Hexagonal CsSn2AsBr2 from first principles

CsSn2AsBr2 was derived from KSn2AsBr2 (P-6m2; itself a randomly generated crystal) by replacing K by Cs.

Structure relaxed by PBEsol in the program GPAW. Relaxed separately: the machine-learned potential SevenNet-l3i5, r2SCAN (VASP) and PBE (VASP).

Computing times, on virtual CPUs of a shared server
Method | k-points | One run
PBEsol (GPAW) | 10×10×3 | 99 s on 2 CPUs
PBE (VASP) | 10×10×3 | not given
r2SCAN (VASP) | 10×10×3 | not given
HSE06 (PySCF) | 6×6×2 | not given
SevenNet-l3i5 | n/a | under 1 s on 1 CPU
One run is the wall time to compute the 6-atom cell from scratch, at fixed geometry with those k-points, plus any analysis of its bands, orbitals and charges, which differs between methods.

The formation energy's elemental references include the Br2 molecule.

{"space_group": "P-6m2 (No. 187)", "abc_angstrom": [4.223, 4.223, 12.545], "angles": [90, 90, 120], "sites": [["Cs", "1f", 0.6667, 0.3333, 0.5], ["As", "1c", 0.3333, 0.6667, 0], ["Br", "2g", 0, 0, 0.3047], ["Sn", "2i", 0.6667, 0.3333, 0.1329]]}

Cs has 6 Br at 3.46 Å.

Property | PBEsol | SevenNet-l3i5 | r2SCAN | PBE
Formation energy (eV/atom) | −0.767 | −0.775 | n/a | −0.745
Volume per atom (Å³) | 32.29 | 35.55 | 33.78 | 34.60
Bulk modulus (GPa) | 31 | n/a | 30 | 26
Shear modulus (GPa) | 12 | n/a | 12 | 11
Debye temperature from elasticity (K) | 161 | n/a | 161 | 154
Highest TO phonon at Γ (cm⁻¹) | 157 | 129 | 157 | 150

It has no band gap in PBEsol.

At 0 K, PBEsol finds no imaginary vibration at the zone centre, though SevenNet-l3i5 finds a vibration that is very soft or unstable.